Relaxed structures: R-3m KNdS2(0001) on R-3m CaCN2(01-12)

8 cells of KNdS2(0001) on 6 of CaCN2(01-12), with [1-100] along [2-1-10]; the film is strained by +1.5% and −3.3% in the plane and +0.9% along its normal. The learned potential PET-MAD placed the film on the substrate, for up to three pairs of terminations. DFT then relaxed up to 6 Å on each side of the interface, with the rest of the substrate held and the rest of the film rigid, and the same atoms of each slab alone.

The interface (42 C, 42 Ca, 24 K, 84 N, 24 Nd and 48 S atoms), relaxed in r2SCAN+rVV10:
264
Lattice="7.3338 0 0 0 16.1367 0 0 0 56" pbc="T T F"
N 1.835 1.681 6.889
N 5.502 1.681 6.889
N 1.835 7.06 6.889
N 5.502 7.06 6.889
N 1.835 12.439 6.889
N 5.502 12.439 6.889
C 1.836 0.521 7.254
C 5.503 0.521 7.254
Ca 0.003 3.148 7.331
Ca 3.67 3.148 7.331
C 1.836 5.9 7.254
C 5.503 5.9 7.254
Ca 0.003 8.527 7.331
Ca 3.67 8.527 7.331
C 1.836 11.279 7.254
C 5.503 11.279 7.254
Ca 0.003 13.906 7.331
Ca 3.67 13.906 7.331
N 1.837 4.724 7.644
N 5.503 4.724 7.644
N 1.837 10.103 7.644
N 5.503 10.103 7.644
N 1.837 15.482 7.644
N 5.503 15.482 7.644
N 0 2.966 9.731
N 3.667 2.966 9.731
N 0 8.344 9.731
N 3.667 8.344 9.731
N 0 13.723 9.731
N 3.667 13.723 9.731
C 0 1.831 10.192
C 3.667 1.831 10.192
Ca 1.835 4.524 10.151
Ca 5.502 4.524 10.151
C 0 7.21 10.192
C 3.667 7.21 10.192
Ca 1.835 9.903 10.151
Ca 5.502 9.903 10.151
C 0 12.588 10.192
C 3.667 12.588 10.192
Ca 1.835 15.282 10.151
Ca 5.502 15.282 10.151
N 0.001 0.696 10.653
N 3.667 0.696 10.653
N 0.001 6.075 10.653
N 3.667 6.075 10.653
N 0.001 11.454 10.653
N 3.667 11.454 10.653
N 1.833 4.2 12.611
N 5.5 4.2 12.611
N 1.833 9.579 12.611
N 5.5 9.579 12.611
N 1.833 14.957 12.611
N 5.5 14.957 12.611
Ca 0 0.379 13.095
Ca 3.667 0.379 13.095
C 1.833 3.069 13.095
C 5.5 3.069 13.095
Ca 0 5.758 13.095
Ca 3.667 5.758 13.095
C 1.833 8.448 13.095
C 5.5 8.448 13.095
Ca 0 11.137 13.095
Ca 3.667 11.137 13.095
C 1.833 13.826 13.095
C 5.5 13.826 13.095
N 1.833 1.938 13.58
N 5.5 1.938 13.58
N 1.833 7.317 13.58
N 5.5 7.317 13.58
N 1.833 12.696 13.58
N 5.5 12.696 13.58
N 0 0.071 15.531
N 3.667 0.071 15.531
N 0 5.449 15.531
N 3.667 5.449 15.531
N 0 10.828 15.531
N 3.667 10.828 15.531
Ca 1.833 1.629 16.015
Ca 5.5 1.629 16.015
C 0 4.319 16.015
C 3.667 4.319 16.015
Ca 1.833 7.008 16.015
Ca 5.5 7.008 16.015
C 0 9.697 16.015
C 3.667 9.697 16.015
Ca 1.833 12.387 16.015
Ca 5.5 12.387 16.015
C 0 15.076 16.015
C 3.667 15.076 16.015
N 0 3.188 16.499
N 3.667 3.188 16.499
N 0 8.567 16.499
N 3.667 8.567 16.499
N 0 13.946 16.499
N 3.667 13.946 16.499
N 1.833 1.321 18.45
N 5.5 1.321 18.45
N 1.833 6.699 18.45
N 5.5 6.699 18.45
N 1.833 12.078 18.45
N 5.5 12.078 18.45
C 1.833 0.19 18.934
C 5.5 0.19 18.934
Ca 0 2.879 18.934
Ca 3.667 2.879 18.934
C 1.833 5.569 18.934
C 5.5 5.569 18.934
Ca 0 8.258 18.934
Ca 3.667 8.258 18.934
C 1.833 10.947 18.934
C 5.5 10.947 18.934
Ca 0 13.637 18.934
Ca 3.667 13.637 18.934
N 1.833 4.438 19.418
N 5.5 4.438 19.418
N 1.833 9.817 19.418
N 5.5 9.817 19.418
N 1.833 15.195 19.418
N 5.5 15.195 19.418
N 0.018 2.567 21.376
N 3.681 2.618 21.374
N 0.011 7.959 21.389
N 3.677 8.015 21.376
N 7.331 13.323 21.391
N 3.659 13.392 21.374
C 3.681 6.843 21.73
C 3.67 12.226 21.745
C 3.671 1.458 21.766
C 0.004 1.442 21.874
Ca 1.817 4.133 21.856
Ca 5.553 4.131 21.852
C 0.018 6.83 21.878
Ca 1.817 9.523 21.88
Ca 5.544 9.523 21.876
C 0.008 12.2 21.893
Ca 1.797 14.906 21.872
Ca 5.526 14.903 21.866
N 3.686 5.671 22.091
N 3.681 11.06 22.127
N 3.661 0.297 22.163
N 7.324 0.323 22.371
N 0.024 5.706 22.367
N 0.018 11.08 22.393
N 5.52 4.016 24.33
N 1.886 4.028 24.361
Ca 3.712 5.582 24.422
N 1.907 9.392 24.412
N 5.477 9.392 24.393
N 1.835 14.761 24.381
N 5.477 14.776 24.351
Ca 3.666 0.188 24.517
Ca 3.705 11.011 24.469
C 1.864 2.827 24.658
C 5.478 2.83 24.68
C 1.918 8.198 24.739
C 5.475 8.197 24.72
C 1.849 13.567 24.702
C 5.499 13.584 24.681
Ca 7.309 0.167 24.901
N 1.853 1.645 24.947
Ca 0.023 5.55 24.886
Ca 0.016 10.902 24.925
N 5.432 1.661 25.015
N 5.472 7.019 25.026
N 1.889 12.395 25.035
N 5.505 12.411 25
N 1.934 7.021 25.059
K 3.455 13.799 27.261
K 3.444 2.024 27.353
K 3.391 9.713 27.406
K 3.399 6.018 27.491
S 4.671 15.965 29.024
S 1.046 1.871 29.144
S 1.026 9.895 29.147
S 4.673 11.863 29.105
S 1.052 13.949 29.09
S 4.686 3.926 29.172
S 1.021 5.889 29.194
S 4.683 7.899 29.262
Nd 5.975 1.838 30.627
Nd 5.975 13.947 30.589
Nd 5.977 5.88 30.737
Nd 5.974 9.929 30.706
Nd 2.26 11.943 30.704
Nd 2.263 15.962 30.671
Nd 2.255 3.858 30.76
Nd 2.246 7.904 30.803
S 3.562 1.824 32.23
S 7.186 11.965 32.236
S 3.569 13.956 32.206
S 7.177 15.951 32.198
S 7.176 3.832 32.271
S 3.534 5.875 32.3
S 7.178 7.913 32.307
S 3.536 9.942 32.278
K 1.12 1.848 34.374
K 4.787 3.865 34.374
K 1.12 5.882 34.374
K 4.787 7.899 34.374
K 1.12 9.916 34.374
K 4.787 11.933 34.374
K 1.12 13.95 34.374
K 4.787 15.967 34.374
S 5.982 1.849 36.491
S 2.315 3.866 36.491
S 5.982 5.883 36.491
S 2.315 7.9 36.491
S 5.982 9.917 36.491
S 2.315 11.934 36.491
S 5.982 13.951 36.491
S 2.315 15.969 36.491
Nd 3.566 1.847 38.051
Nd 7.233 3.865 38.051
Nd 3.566 5.882 38.051
Nd 7.233 7.899 38.051
Nd 3.566 9.916 38.051
Nd 7.233 11.933 38.051
Nd 3.566 13.95 38.051
Nd 7.233 15.967 38.051
S 1.148 1.848 39.612
S 4.815 3.865 39.612
S 1.148 5.882 39.612
S 4.815 7.899 39.612
S 1.148 9.916 39.612
S 4.815 11.933 39.612
S 1.148 13.95 39.612
S 4.815 15.967 39.612
K 6.01 1.848 41.728
K 2.343 3.865 41.728
K 6.01 5.882 41.728
K 2.343 7.899 41.728
K 6.01 9.916 41.728
K 2.343 11.933 41.728
K 6.01 13.95 41.728
K 2.343 15.967 41.728
S 3.562 1.85 43.803
S 7.291 3.866 43.809
S 3.562 5.884 43.803
S 7.291 7.901 43.809
S 3.562 9.918 43.803
S 7.291 11.935 43.809
S 3.562 13.953 43.803
S 7.291 15.969 43.809
Nd 4.87 3.864 45.363
Nd 4.87 7.898 45.363
Nd 4.87 11.932 45.363
Nd 4.87 15.966 45.363
Nd 1.165 1.846 45.469
Nd 1.165 5.88 45.469
Nd 1.165 9.914 45.469
Nd 1.165 13.949 45.469
S 6.081 1.848 46.986
S 6.081 5.882 46.986
S 6.081 9.917 46.986
S 6.081 13.951 46.986
S 2.472 3.864 47.053
S 2.472 7.899 47.053
S 2.472 11.933 47.053
S 2.472 15.967 47.053
K 3.744 1.845 48.836
K 3.744 5.879 48.836
K 3.744 9.913 48.836
K 3.744 13.947 48.836

The strained slab of R-3m KNdS2(0001) alone (24 K, 24 Nd and 48 S atoms), relaxed in r2SCAN+rVV10:
96
Lattice="7.3338 0 0 0 16.1367 0 0 0 35.84" pbc="T T F"
K 3.437 1.846 7.223
K 3.437 5.88 7.223
K 3.437 9.915 7.222
K 3.437 13.949 7.223
S 1.103 1.846 9.044
S 4.712 3.863 8.985
S 1.103 5.88 9.044
S 4.712 7.897 8.985
S 1.103 9.915 9.043
S 4.712 11.932 8.985
S 1.103 13.949 9.043
S 4.712 15.966 8.985
Nd 6.023 1.846 10.517
Nd 6.023 5.88 10.517
Nd 6.023 9.914 10.517
Nd 6.023 13.948 10.517
Nd 2.306 3.863 10.618
Nd 2.306 7.897 10.618
Nd 2.306 11.931 10.618
Nd 2.306 15.966 10.618
S 3.613 1.846 12.129
S 7.217 3.863 12.115
S 3.613 5.88 12.129
S 7.217 7.897 12.115
S 3.613 9.914 12.129
S 7.217 11.931 12.115
S 3.613 13.949 12.129
S 7.217 15.966 12.115
K 1.171 1.845 14.243
K 4.838 3.862 14.243
K 1.171 5.879 14.243
K 4.838 7.896 14.243
K 1.171 9.914 14.243
K 4.838 11.931 14.243
K 1.171 13.948 14.243
K 4.838 15.965 14.243
S 6.033 1.846 16.36
S 2.366 3.863 16.36
S 6.033 5.88 16.36
S 2.366 7.897 16.36
S 6.033 9.915 16.36
S 2.366 11.932 16.36
S 6.033 13.949 16.36
S 2.366 15.966 16.36
Nd 3.616 1.845 17.92
Nd 7.283 3.862 17.92
Nd 3.616 5.879 17.92
Nd 7.283 7.896 17.92
Nd 3.616 9.913 17.92
Nd 7.283 11.93 17.92
Nd 3.616 13.947 17.92
Nd 7.283 15.964 17.92
S 1.198 1.845 19.481
S 4.865 3.862 19.481
S 1.198 5.879 19.481
S 4.865 7.896 19.481
S 1.198 9.913 19.481
S 4.865 11.931 19.481
S 1.198 13.948 19.481
S 4.865 15.965 19.481
K 6.06 1.845 21.597
K 2.393 3.862 21.597
K 6.06 5.879 21.597
K 2.393 7.896 21.597
K 6.06 9.914 21.597
K 2.393 11.931 21.597
K 6.06 13.948 21.597
K 2.393 15.965 21.597
S 3.612 1.847 23.672
S 0.008 3.864 23.677
S 3.612 5.881 23.672
S 0.008 7.898 23.677
S 3.612 9.916 23.672
S 0.008 11.932 23.677
S 3.612 13.95 23.672
S 0.008 15.966 23.677
Nd 4.92 3.861 25.232
Nd 4.92 7.895 25.232
Nd 4.92 11.929 25.232
Nd 4.92 15.964 25.232
Nd 1.216 1.843 25.338
Nd 1.216 5.878 25.338
Nd 1.216 9.912 25.338
Nd 1.216 13.946 25.338
S 6.132 1.846 26.855
S 2.523 3.862 26.922
S 6.132 5.88 26.855
S 2.523 7.896 26.922
S 6.132 9.914 26.855
S 2.523 11.93 26.922
S 6.132 13.948 26.855
S 2.523 15.964 26.922
K 3.794 1.842 28.705
K 3.794 5.876 28.705
K 3.794 9.91 28.705
K 3.794 13.944 28.705
